Relaxed surfaces of Fe3O2Mn2 (I4/mmm)

Miller indices refer to the conventional cell with roughly a = 3.0 Å, c = 18.1 Å. A slab's termination, or an adsorbate's site, needn't be the most stable one. Unless it was free, the lattice is the bulk crystal's, which may come from another functional.

A (001) slab (6 Fe, 4 Mn and 4 O atoms, net moment 35.6 μB), relaxed in r2SCAN with the first 6 atoms held:
14
Lattice="3.0787 0 0 0 3.0787 0 0 0 29.3055" pbc="T T F"
Mn 1.539 1.539 11.336
O 0 0 11.557
O 1.539 1.539 13.555
Mn 0 0 13.776
Fe 1.539 1.539 15.529
Fe 0 0 16.751
Fe 0 0 7.083
Fe 1.539 1.539 8.329
Fe 0 0 9.552
Fe 1.539 1.539 17.966
Mn 0 0 19.702
O 1.539 1.539 19.959
O 0 0 22.092
Mn 1.539 1.539 22.088

A (001) slab (12 Fe, 8 Mn and 8 O atoms, net moment 70.5 μB), relaxed in r2SCAN with the first 14 atoms held:
28
Lattice="3.0787 0 0 0 6.1573 0 0 0 31.0584" pbc="T T F"
Fe 1.539 1.539 11.336
Fe 1.539 4.618 11.336
Mn 0 0 13.089
Mn 0 3.079 13.089
O 1.539 1.539 13.31
O 1.539 4.618 13.31
O 0 0 15.308
O 0 3.079 15.308
Mn 1.539 1.539 15.529
Mn 1.539 4.618 15.529
Fe 0 0 17.282
Fe 0 3.079 17.282
Fe 1.539 1.539 18.504
Fe 1.539 4.618 18.504
Mn 0 0 7.44
Fe 1.539 1.642 8.863
Fe 1.539 4.515 8.863
Fe 0 0 10.131
Fe 0 3.079 10.153
Fe 0 0 19.786
Fe 0 3.079 19.772
O 0 0 21.69
O 0 3.079 21.686
Mn 1.539 1.591 21.927
Mn 1.539 4.566 21.927
O 1.539 1.205 23.877
O 1.539 4.953 23.877
Mn 0 0 24.024
